Relaxed point defects in In4Se5S (I-4m2)

Each is one defect in a periodic cell, named by the atoms that it adds and removes. Nearby atoms may have rearranged, and its site needn't be the most stable one. Unless it was free, the lattice is the bulk crystal's, which may come from another functional.

One interstitial Cu atom (CuIn32S8Se40), relaxed in r2SCAN with the lattice free:
81
Lattice="8.0493 8.0493 0 8.0752 -8.0752 0 -12.1129 12.1128 -16.8372" pbc="T T T"
Se -0.016 6.23 -15.556
Se -8.07 9.897 -15.556
Se -0.019 9.867 -15.53
Se -0.018 14.308 -15.53
In -5.844 16.111 -15.457
In -2.267 16.14 -15.457
In -5.83 8.07 -15.408
In -2.256 8.056 -15.408
S 4.008 9.885 -15.271
S -4.044 14.291 -15.271
S -4.046 6.224 -15.221
S -4.04 9.902 -15.221
In -8.081 12.101 -14.174
In -0.018 12.088 -14.172
In -4.041 6.041 -12.66
Se 2.081 8.045 -12.685
In 4.011 10.034 -12.708
In -4.045 10.085 -12.66
In -4.048 14.142 -12.708
Se -2.117 16.13 -12.685
Se -2.134 4.002 -12.629
Se -5.975 8.065 -12.643
Se -2.111 8.061 -12.643
Se -5.952 12.124 -12.629
Se -2.144 12.123 -12.624
Se 2.107 12.053 -12.624
In 8.042 8.045 -11.112
In -0.003 8.055 -11.112
Se -4.037 5.908 -9.956
Se -4.049 10.219 -9.956
Se 4.024 6.06 -9.916
Se 4.014 10.04 -9.916
In -2.183 3.983 -9.849
In 2.172 4.068 -9.849
In 5.877 4.068 -9.844
In 2.162 12.032 -9.844
Se -0.004 2.21 -9.736
Se -0.007 5.841 -9.736
Se -0.019 10.272 -9.738
Se -0.017 13.904 -9.738
Cu 4.019 8.05 -8.421
Se -1.82 4.027 -7.106
Se 1.81 4.024 -7.106
Se 6.241 4.011 -7.104
Se 9.873 4.014 -7.104
In -0.048 1.848 -6.993
In 0.037 6.203 -6.993
In 8.001 6.193 -6.998
In 0.038 9.907 -6.998
Se 1.877 -0.006 -6.886
Se 6.188 -0.018 -6.886
Se 6.01 8.045 -6.926
Se 2.029 8.055 -6.926
In 4.024 4.028 -5.73
In 4.014 12.073 -5.73
Se 4.034 -1.944 -4.2
Se 8.093 -1.921 -4.213
In 2.01 -0.011 -4.182
In 6.054 -0.014 -4.182
Se -0.029 1.897 -4.213
Se 4.03 1.92 -4.2
Se 8.092 1.887 -4.218
Se 4.014 6.112 -4.157
Se 8.022 6.138 -4.218
Se 4.024 9.989 -4.157
In 10.111 -0.017 -4.134
In 6.003 8.042 -4.134
In 8.07 -4.05 -2.668
In 8.057 4.013 -2.67
S 2.194 -0.016 -1.621
S 5.871 -0.009 -1.621
S 10.26 -0.014 -1.571
S 5.854 8.039 -1.571
In 4.039 -1.8 -1.434
In 12.08 -1.814 -1.386
In 4.025 1.775 -1.434
In 12.109 1.763 -1.386
Se 5.866 -4.039 -1.286
Se 2.199 4.015 -1.286
Se 5.837 4.012 -1.312
Se 10.277 4.013 -1.312
